Relaxed structures: Fm-3m NaCl(110) on P42/nmc Zn3P2(100)

4 cells of NaCl(110) on 1 of Zn3P2(100), with [1-10] along [010]; the film is strained by +1.8% and +1.8% in the plane and −1.2% along its normal. The learned potential PET-MAD placed the film on the substrate, for up to three pairs of terminations. DFT then relaxed up to 6 Å on each side of the interface, with the rest of the substrate held and the rest of the film rigid, and the same atoms of each slab alone.

The interface (40 Cl, 40 Na, 48 P and 72 Zn atoms), relaxed in r2SCAN+rVV10:
200
Lattice="7.9961 0 0 0 11.3062 0 0 0 56" pbc="T T F"
P 3.99 2.56 7.079
P 0.003 3.18 7.126
P 4 8.448 7.195
P 0 8.482 7.178
Zn 1.988 7.54 7.606
Zn 6.008 7.536 7.606
Zn 1.491 1.637 7.914
Zn 6.547 1.628 7.935
Zn 2.529 4.128 7.876
Zn 5.471 4.112 7.88
Zn 3.995 10.134 8.72
Zn 0.003 10.111 8.785
Zn 4.008 1.658 9.296
Zn 0.01 4.201 9.326
P 5.988 5.747 9.366
P 2.014 5.752 9.371
Zn 0.001 7.161 9.384
Zn 4.002 7.196 9.433
P 2.012 11.27 9.373
P 5.982 11.266 9.375
P 3.996 2.827 11.302
P 7.995 2.925 11.295
Zn 2.301 4.459 11.35
Zn 5.705 4.453 11.348
P 0.005 8.497 11.331
Zn 1.729 1.329 11.352
Zn 6.274 1.325 11.353
P 4.004 8.492 11.378
Zn 2.005 9.634 11.387
Zn 6.003 9.634 11.39
Zn 3.998 6.86 13.065
Zn 0 6.96 13.066
P 2.03 0 13.296
P 5.967 0 13.296
Zn 3.998 1.656 13.3
Zn 0 3.997 13.352
P 1.969 5.653 13.357
P 6.028 5.653 13.357
Zn 3.998 9.999 13.586
Zn 0 10.1 13.588
Zn 1.738 1.206 15.325
Zn 6.259 1.206 15.325
P 0 2.788 15.325
P 3.998 2.774 15.325
Zn 2.259 4.346 15.325
Zn 5.737 4.346 15.325
Zn 1.973 7.309 15.325
Zn 6.023 7.309 15.325
P 3.998 8.427 15.325
P 0 8.518 15.325
Zn 3.998 9.999 17.064
Zn 0 10.1 17.063
Zn 0 3.997 17.298
P 1.969 5.653 17.294
P 6.028 5.653 17.294
P 2.03 0 17.355
P 5.967 0 17.355
Zn 3.998 1.656 17.35
Zn 3.998 6.86 17.586
Zn 0 6.96 17.584
Zn 1.739 1.307 19.323
Zn 6.257 1.307 19.323
P 0 2.879 19.323
P 3.998 2.865 19.323
Zn 2.261 4.447 19.323
Zn 5.736 4.447 19.323
P 3.998 8.441 19.323
P 0 8.532 19.323
Zn 2.025 9.65 19.323
Zn 5.971 9.65 19.323
Zn 3.998 6.86 21.061
Zn 0 6.96 21.062
P 2.03 0 21.292
P 5.967 0 21.292
Zn 3.998 1.656 21.296
Zn 0 3.997 21.348
P 1.969 5.653 21.353
P 6.028 5.653 21.353
Zn 3.998 9.999 21.582
Zn 0 10.1 21.584
Zn 1.738 1.206 23.321
Zn 6.259 1.206 23.321
P 0 2.788 23.321
P 3.998 2.774 23.321
Zn 2.259 4.346 23.321
Zn 5.737 4.346 23.321
Zn 1.973 7.309 23.321
Zn 6.023 7.309 23.321
P 3.998 8.427 23.321
P 0 8.518 23.321
Zn 3.998 10.009 25.029
Zn 7.995 10.133 25.06
P 2.053 0.018 25.325
P 5.942 0.019 25.325
P 1.936 5.625 25.287
P 6.06 5.624 25.287
Zn 3.997 1.694 25.374
Zn 0 3.898 25.37
Zn 3.998 6.755 25.519
Zn 0 6.989 25.502
P 0 8.672 27.224
Zn 1.814 1.279 27.335
Zn 6.18 1.281 27.335
P 3.998 8.364 27.258
Zn 2.09 9.716 27.295
Zn 5.906 9.717 27.295
P 0 2.754 27.411
P 3.997 2.923 27.358
Zn 2.2 4.487 27.399
Zn 5.795 4.486 27.399
Zn 0 6.902 28.688
Zn 3.999 6.541 28.759
Zn 0 10.152 29.221
Zn 3.996 1.603 29.253
Zn 0.001 4.067 29.325
Zn 3.998 9.772 29.27
P 2.116 11.25 29.333
P 5.88 11.251 29.333
P 1.874 5.704 29.376
P 6.123 5.703 29.376
Cl 4 2.731 31.42
Cl 4.001 8.559 31.405
Cl 0.002 8.783 31.385
Cl 0.003 3.036 31.532
Na 4.001 5.539 31.529
Na 0.005 0.356 31.637
Na 0.003 5.963 31.675
Na 4.003 0.013 31.811
Na 2.01 2.975 33.407
Na 5.993 2.974 33.406
Na 1.991 8.625 33.353
Na 6.013 8.625 33.353
Cl 1.976 0.143 33.535
Cl 6.03 0.143 33.536
Cl 2.029 5.8 33.484
Cl 5.974 5.8 33.484
Cl 4.002 8.643 35.346
Na 0.005 0.125 35.448
Na 4.003 0.151 35.445
Cl 0.004 2.965 35.379
Cl 4.002 2.978 35.364
Na 0.004 5.782 35.413
Na 4.002 5.823 35.419
Cl 0.004 8.601 35.352
Cl 2.004 0.143 37.345
Cl 6.002 0.143 37.345
Na 2.004 2.969 37.345
Na 6.002 2.969 37.345
Cl 2.004 5.796 37.345
Cl 6.002 5.796 37.345
Na 2.004 8.623 37.345
Na 6.002 8.623 37.345
Na 0.005 0.143 39.284
Na 4.003 0.143 39.284
Cl 0.005 2.969 39.284
Cl 4.003 2.969 39.284
Na 0.005 5.796 39.284
Na 4.003 5.796 39.284
Cl 0.005 8.623 39.284
Cl 4.003 8.623 39.284
Cl 2.004 0.143 41.222
Cl 6.002 0.143 41.222
Na 2.004 2.969 41.222
Na 6.002 2.969 41.222
Cl 2.004 5.796 41.222
Cl 6.002 5.796 41.222
Na 2.004 8.623 41.222
Na 6.002 8.623 41.222
Na 0.005 0.143 43.16
Na 4.003 0.143 43.16
Cl 0.005 2.969 43.16
Cl 4.003 2.969 43.16
Na 0.005 5.796 43.16
Na 4.003 5.796 43.16
Cl 0.005 8.623 43.16
Cl 4.003 8.623 43.16
Cl 2.004 0.143 45.112
Cl 6.002 0.143 45.112
Na 2.001 2.97 45.067
Na 5.999 2.97 45.067
Cl 2.004 5.796 45.112
Cl 6.002 5.796 45.112
Na 2.001 8.623 45.067
Na 5.999 8.623 45.067
Cl 0.004 2.97 47.022
Cl 4.002 2.97 47.022
Cl 0.004 8.623 47.022
Cl 4.002 8.623 47.022
Na 0.01 0.146 47.112
Na 4.008 0.146 47.112
Na 0.01 5.8 47.112
Na 4.008 5.8 47.112
Na 2 2.974 48.796
Na 5.998 2.974 48.796
Na 2 8.627 48.796
Na 5.998 8.627 48.796
Cl 2.008 0.143 48.987
Cl 6.006 0.143 48.987
Cl 2.008 5.796 48.987
Cl 6.006 5.796 48.987

The strained slab of Fm-3m NaCl(110) alone (40 Cl and 40 Na atoms), relaxed in r2SCAN+rVV10:
80
Lattice="7.9961 0 0 0 11.3062 0 0 0 30.72" pbc="T T F"
Cl 0.01 2.964 6.625
Cl 4.006 2.958 6.625
Cl 0.009 8.617 6.626
Cl 4.008 8.61 6.623
Na 0.003 0.137 6.816
Na 4.002 0.129 6.813
Na 0.002 5.795 6.814
Na 4.001 5.781 6.814
Na 2.008 2.964 8.491
Na 6.006 2.962 8.494
Na 2.008 8.614 8.492
Na 6.006 8.616 8.498
Cl 2.006 0.135 8.593
Cl 6.002 0.135 8.593
Cl 2.004 5.787 8.591
Cl 6.001 5.787 8.593
Na 0.008 0.14 10.549
Na 4.003 0.146 10.548
Cl 0.008 2.961 10.505
Cl 4.005 2.963 10.506
Na 0.006 5.79 10.546
Na 4.004 5.798 10.549
Cl 0.007 8.613 10.506
Cl 4.004 8.616 10.504
Cl 2.006 0.136 12.455
Cl 6.004 0.136 12.455
Na 2.006 2.962 12.455
Na 6.004 2.962 12.455
Cl 2.006 5.789 12.455
Cl 6.004 5.789 12.455
Na 2.006 8.615 12.455
Na 6.004 8.615 12.455
Na 0.007 0.136 14.393
Na 4.005 0.136 14.393
Cl 0.007 2.962 14.393
Cl 4.005 2.962 14.393
Na 0.007 5.789 14.393
Na 4.005 5.789 14.393
Cl 0.007 8.615 14.393
Cl 4.005 8.615 14.393
Cl 2.006 0.136 16.331
Cl 6.004 0.136 16.331
Na 2.006 2.962 16.331
Na 6.004 2.962 16.331
Cl 2.006 5.789 16.331
Cl 6.004 5.789 16.331
Na 2.006 8.615 16.331
Na 6.004 8.615 16.331
Na 0.007 0.136 18.27
Na 4.005 0.136 18.27
Cl 0.007 2.962 18.27
Cl 4.005 2.962 18.27
Na 0.007 5.789 18.27
Na 4.005 5.789 18.27
Cl 0.007 8.615 18.27
Cl 4.005 8.615 18.27
Cl 2.006 0.136 20.222
Cl 6.005 0.136 20.222
Na 2.003 2.963 20.176
Na 6.001 2.963 20.176
Cl 2.006 5.789 20.222
Cl 6.005 5.789 20.222
Na 2.003 8.616 20.176
Na 6.001 8.616 20.176
Cl 0.006 2.963 22.132
Cl 4.005 2.963 22.132
Cl 0.006 8.616 22.132
Cl 4.005 8.616 22.132
Na 0.013 0.139 22.222
Na 4.011 0.139 22.222
Na 0.013 5.792 22.222
Na 4.011 5.792 22.222
Na 2.003 2.967 23.905
Na 6.001 2.967 23.905
Na 2.003 8.62 23.905
Na 6.001 8.62 23.905
Cl 2.011 0.136 24.097
Cl 6.009 0.136 24.097
Cl 2.011 5.789 24.097
Cl 6.009 5.789 24.097

The interface (40 Cl, 40 Na, 48 P and 72 Zn atoms), relaxed in r2SCAN+rVV10:
200
Lattice="7.9961 0 0 0 11.3062 0 0 0 56" pbc="T T F"
P 1.839 5.68 7.185
P 6.174 5.688 7.191
Zn 0.004 4.202 7.345
P 2.176 11.277 7.286
P 5.828 11.275 7.287
Zn 4.002 1.472 7.571
Zn 4.003 6.363 7.584
Zn 4 9.873 7.562
Zn 0.003 10.644 7.613
Zn 0.013 6.938 7.853
P 0.004 2.759 9.171
Zn 2.233 4.597 9.219
Zn 5.778 4.595 9.219
P 4.011 8.226 9.242
Zn 1.818 1.324 9.326
Zn 6.189 1.324 9.325
P 4.003 2.999 9.279
P 0.014 8.713 9.31
Zn 2.134 9.66 9.435
Zn 5.886 9.661 9.424
Zn 4.002 6.705 11.068
Zn 0.003 7.058 11.091
Zn 4.005 1.707 11.235
Zn 0.009 3.899 11.225
P 2.069 0.017 11.285
P 5.94 0.014 11.283
P 1.908 5.642 11.345
P 6.093 5.642 11.344
Zn 0.008 10.118 11.539
Zn 4.006 10.014 11.609
Zn 1.738 1.206 13.289
Zn 6.259 1.206 13.289
P 0 2.788 13.289
P 3.998 2.774 13.289
Zn 2.259 4.346 13.289
Zn 5.737 4.346 13.289
Zn 1.973 7.309 13.289
Zn 6.023 7.309 13.289
P 3.998 8.427 13.289
P 0 8.518 13.289
Zn 3.998 9.999 15.028
Zn 0 10.1 15.027
P 2.03 0 15.319
P 5.967 0 15.319
Zn 3.998 1.656 15.314
Zn 0 3.997 15.262
P 1.969 5.653 15.258
P 6.028 5.653 15.258
Zn 3.998 6.86 15.55
Zn 0 6.96 15.548
Zn 1.739 1.307 17.287
Zn 6.257 1.307 17.287
P 0 2.879 17.287
P 3.998 2.865 17.287
Zn 2.261 4.447 17.287
Zn 5.736 4.447 17.287
P 3.998 8.441 17.287
P 0 8.532 17.287
Zn 2.025 9.65 17.287
Zn 5.971 9.65 17.287
Zn 3.998 6.86 19.025
Zn 0 6.96 19.026
P 2.03 0 19.256
P 5.967 0 19.256
Zn 3.998 1.656 19.26
Zn 0 3.997 19.312
P 1.969 5.653 19.317
P 6.028 5.653 19.317
Zn 3.998 9.999 19.546
Zn 0 10.1 19.548
Zn 1.738 1.206 21.285
Zn 6.259 1.206 21.285
P 0 2.788 21.285
P 3.998 2.774 21.285
Zn 2.259 4.346 21.285
Zn 5.737 4.346 21.285
Zn 1.973 7.309 21.285
Zn 6.023 7.309 21.285
P 3.998 8.427 21.285
P 0 8.518 21.285
Zn 3.998 9.999 23.024
Zn 0 10.1 23.023
P 2.03 0 23.315
P 5.967 0 23.315
Zn 3.998 1.656 23.31
Zn 0 3.997 23.258
P 1.969 5.653 23.254
P 6.028 5.653 23.254
Zn 3.998 6.86 23.546
Zn 0 6.96 23.544
Zn 2.295 4.408 25.224
Zn 5.708 4.401 25.223
P 3.998 8.474 25.244
Zn 1.73 1.294 25.286
Zn 6.268 1.295 25.285
P 3.995 2.802 25.326
P 0 2.884 25.294
P 7.995 8.504 25.279
Zn 2.006 9.63 25.254
Zn 5.988 9.63 25.25
P 1.992 5.713 27.176
P 5.984 5.691 27.188
Zn 3.998 7.112 27.16
Zn 7.979 7.083 27.175
Zn 0.014 4.11 27.264
P 1.997 11.305 27.276
P 5.976 11.302 27.271
Zn 4.005 1.649 27.351
Zn 7.99 10.08 27.734
Zn 3.985 10.098 27.777
Zn 5.647 4.096 28.784
Zn 2.394 4.177 28.804
Zn 6.48 1.317 29.105
Zn 1.606 1.38 29.106
Zn 1.982 7.288 29.103
Zn 5.99 7.259 29.119
P 3.991 8.407 29.307
P 7.979 8.423 29.318
P 7.989 3.084 29.42
P 3.979 2.673 29.495
Cl 1.893 0.374 31.34
Cl 6.084 0.37 31.329
Cl 2.023 5.854 31.291
Cl 5.955 5.869 31.308
Na 5.99 8.949 31.471
Na 1.982 8.959 31.465
Na 1.964 3.148 31.703
Na 6.002 3.15 31.695
Na 7.987 6.009 33.22
Na 3.984 0.366 33.261
Na 3.985 6.026 33.25
Na 7.984 0.339 33.356
Cl 7.985 8.825 33.373
Cl 3.984 8.862 33.357
Cl 3.985 3.163 33.478
Cl 7.98 3.165 33.503
Cl 1.996 0.34 35.272
Cl 5.974 0.339 35.269
Cl 1.987 6.006 35.251
Cl 5.983 6.007 35.254
Na 1.989 8.817 35.313
Na 5.982 8.816 35.312
Na 1.99 3.183 35.375
Na 5.978 3.184 35.375
Na 3.985 0.345 37.254
Na 7.983 0.345 37.254
Cl 3.985 3.172 37.254
Cl 7.983 3.172 37.254
Na 3.985 5.998 37.254
Na 7.983 5.998 37.254
Cl 3.985 8.825 37.254
Cl 7.983 8.825 37.254
Cl 1.986 0.345 39.192
Cl 5.984 0.345 39.192
Na 1.986 3.172 39.192
Na 5.984 3.172 39.192
Cl 1.986 5.998 39.192
Cl 5.984 5.998 39.192
Na 1.986 8.825 39.192
Na 5.984 8.825 39.192
Na 3.985 0.345 41.13
Na 7.983 0.345 41.13
Cl 3.985 3.172 41.13
Cl 7.983 3.172 41.13
Na 3.985 5.998 41.13
Na 7.983 5.998 41.13
Cl 3.985 8.825 41.13
Cl 7.983 8.825 41.13
Cl 1.986 0.345 43.068
Cl 5.984 0.345 43.068
Na 1.986 3.172 43.068
Na 5.984 3.172 43.068
Cl 1.986 5.998 43.068
Cl 5.984 5.998 43.068
Na 1.986 8.825 43.068
Na 5.984 8.825 43.068
Na 3.982 0.346 44.975
Na 7.98 0.346 44.975
Cl 3.985 3.172 45.021
Cl 7.983 3.172 45.021
Na 3.982 5.999 44.975
Na 7.98 5.999 44.975
Cl 3.985 8.825 45.021
Cl 7.983 8.825 45.021
Cl 1.985 0.346 46.931
Cl 5.983 0.346 46.931
Cl 1.985 5.999 46.931
Cl 5.983 5.999 46.931
Na 1.992 3.175 47.021
Na 5.99 3.175 47.021
Na 1.992 8.828 47.021
Na 5.99 8.828 47.021
Na 3.982 0.35 48.704
Na 7.979 0.35 48.704
Na 3.982 6.003 48.704
Na 7.979 6.003 48.704
Cl 3.989 3.172 48.896
Cl 7.988 3.172 48.896
Cl 3.989 8.825 48.896
Cl 7.988 8.825 48.896

The interface (40 Cl, 40 Na, 48 P and 72 Zn atoms), relaxed in r2SCAN+rVV10:
200
Lattice="7.9961 0 0 0 11.3062 0 0 0 57.6" pbc="T T F"
P 1.868 5.682 7.024
P 6.143 5.693 7.027
Zn 0.001 4.267 7.154
Zn 4.002 6.515 7.335
Zn 0.012 6.919 7.702
P 0 2.755 8.905
P 4.002 2.763 8.9
P 4.002 8.327 8.915
Zn 2.422 4.658 9.029
Zn 5.589 4.655 9.025
P 0.006 8.652 9.178
Zn 1.945 1.69 9.388
Zn 6.054 1.685 9.382
Zn 2.117 9.416 9.5
Zn 5.89 9.411 9.495
Zn 4.002 6.843 10.75
Zn 0.002 6.969 10.842
P 2.046 0.014 11.026
P 5.97 0.012 11.022
Zn 0.009 3.934 10.998
Zn 4.006 1.81 11.061
P 1.957 5.619 11.158
P 6.043 5.62 11.157
Zn 0.01 10.103 11.366
Zn 4.009 10.144 11.552
Zn 1.738 1.206 13.099
Zn 6.259 1.206 13.099
P 0 2.788 13.099
P 3.998 2.774 13.099
Zn 2.259 4.346 13.099
Zn 5.737 4.346 13.099
Zn 1.973 7.309 13.099
Zn 6.023 7.309 13.099
P 3.998 8.427 13.099
P 0 8.518 13.099
Zn 3.998 9.999 14.838
Zn 0 10.1 14.837
P 2.03 0 15.129
P 5.967 0 15.129
Zn 3.998 1.656 15.124
Zn 0 3.997 15.072
P 1.969 5.653 15.068
P 6.028 5.653 15.068
Zn 3.998 6.86 15.36
Zn 0 6.96 15.358
Zn 1.739 1.307 17.097
Zn 6.257 1.307 17.097
P 0 2.879 17.097
P 3.998 2.865 17.097
Zn 2.261 4.447 17.097
Zn 5.736 4.447 17.097
P 3.998 8.441 17.097
P 0 8.532 17.097
Zn 2.025 9.65 17.097
Zn 5.971 9.65 17.097
Zn 3.998 6.86 18.835
Zn 0 6.96 18.836
P 2.03 0 19.066
P 5.967 0 19.066
Zn 3.998 1.656 19.07
Zn 0 3.997 19.122
P 1.969 5.653 19.127
P 6.028 5.653 19.127
Zn 3.998 9.999 19.356
Zn 0 10.1 19.358
Zn 1.738 1.206 21.095
Zn 6.259 1.206 21.095
P 0 2.788 21.095
P 3.998 2.774 21.095
Zn 2.259 4.346 21.095
Zn 5.737 4.346 21.095
Zn 1.973 7.309 21.095
Zn 6.023 7.309 21.095
P 3.998 8.427 21.095
P 0 8.518 21.095
Zn 3.998 9.999 22.834
Zn 0 10.1 22.833
P 2.03 0 23.125
P 5.967 0 23.125
Zn 3.998 1.656 23.12
Zn 0 3.997 23.068
P 1.969 5.653 23.064
P 6.028 5.653 23.064
Zn 3.998 6.86 23.356
Zn 0 6.96 23.354
Zn 1.739 1.307 25.093
Zn 6.257 1.307 25.093
P 0 2.879 25.093
P 3.998 2.865 25.093
Zn 2.261 4.447 25.093
Zn 5.736 4.447 25.093
P 3.998 8.441 25.093
P 0 8.532 25.093
Zn 2.025 9.65 25.093
Zn 5.971 9.65 25.093
Zn 7.994 6.837 26.67
Zn 3.996 6.888 26.848
P 2.024 0.037 27.066
P 5.969 0.038 27.066
Zn 7.993 3.849 27.136
P 1.971 5.65 27.13
P 6.021 5.649 27.131
Zn 3.994 1.716 27.169
Zn 7.994 10.089 27.439
Zn 3.996 10.06 27.468
Zn 1.931 7.517 28.714
Zn 6.061 7.516 28.714
Zn 2.057 3.992 28.78
Zn 5.933 3.991 28.781
P 3.996 8.353 29.082
Zn 1.527 0.996 29.21
Zn 6.459 0.998 29.21
P 3.994 2.91 29.218
P 7.993 8.549 29.219
P 7.993 2.94 29.306
Zn 3.993 9.968 30.754
Zn 7.989 10.089 31.019
Zn 3.99 1.561 31.091
P 2.09 11.302 31.188
P 5.895 11.303 31.188
Cl 3.991 3.068 33.084
Cl 3.991 8.592 33.088
Cl 7.989 8.681 33.079
Na 7.99 0.733 33.224
Cl 7.989 3.369 33.218
Na 3.991 5.86 33.238
Na 7.989 5.988 33.262
Na 3.992 0.043 33.528
Na 1.974 3.13 35.05
Na 6.008 3.129 35.05
Na 1.971 8.789 35.016
Na 6.01 8.788 35.017
Cl 2.015 5.968 35.08
Cl 5.967 5.967 35.081
Cl 1.948 0.303 35.198
Cl 6.034 0.303 35.198
Cl 3.991 3.153 37.014
Cl 3.991 8.8 37.006
Cl 7.989 8.753 37.021
Na 3.991 0.325 37.099
Na 7.989 0.292 37.106
Cl 7.989 3.138 37.062
Na 7.989 5.941 37.054
Na 3.991 5.981 37.063
Cl 1.992 0.307 38.999
Cl 5.99 0.307 38.999
Na 1.992 3.134 38.999
Na 5.99 3.134 38.999
Cl 1.992 5.96 38.999
Cl 5.99 5.96 38.999
Na 1.992 8.787 38.999
Na 5.99 8.787 38.999
Na 3.991 0.307 40.937
Na 7.989 0.307 40.937
Cl 3.991 3.134 40.937
Cl 7.989 3.134 40.937
Na 3.991 5.96 40.937
Na 7.989 5.96 40.937
Cl 3.991 8.787 40.937
Cl 7.989 8.787 40.937
Cl 1.992 0.307 42.875
Cl 5.99 0.307 42.875
Na 1.992 3.134 42.875
Na 5.99 3.134 42.875
Cl 1.992 5.96 42.875
Cl 5.99 5.96 42.875
Na 1.992 8.787 42.875
Na 5.99 8.787 42.875
Na 3.991 0.307 44.814
Na 7.989 0.307 44.814
Cl 3.991 3.134 44.814
Cl 7.989 3.134 44.814
Na 3.991 5.96 44.814
Na 7.989 5.96 44.814
Cl 3.991 8.787 44.814
Cl 7.989 8.787 44.814
Na 1.989 3.134 46.72
Na 5.987 3.134 46.72
Na 1.989 8.788 46.72
Na 5.987 8.788 46.72
Cl 1.992 0.307 46.766
Cl 5.99 0.307 46.766
Cl 1.992 5.96 46.766
Cl 5.99 5.96 46.766
Cl 3.99 3.135 48.676
Cl 7.988 3.135 48.676
Cl 3.99 8.788 48.676
Cl 7.988 8.788 48.676
Na 3.997 0.311 48.766
Na 7.995 0.311 48.766
Na 3.997 5.964 48.766
Na 7.995 5.964 48.766
Na 1.988 3.138 50.449
Na 5.987 3.138 50.449
Na 1.988 8.791 50.449
Na 5.987 8.791 50.449
Cl 1.997 0.307 50.641
Cl 5.995 0.307 50.641
Cl 1.997 5.96 50.641
Cl 5.995 5.96 50.641
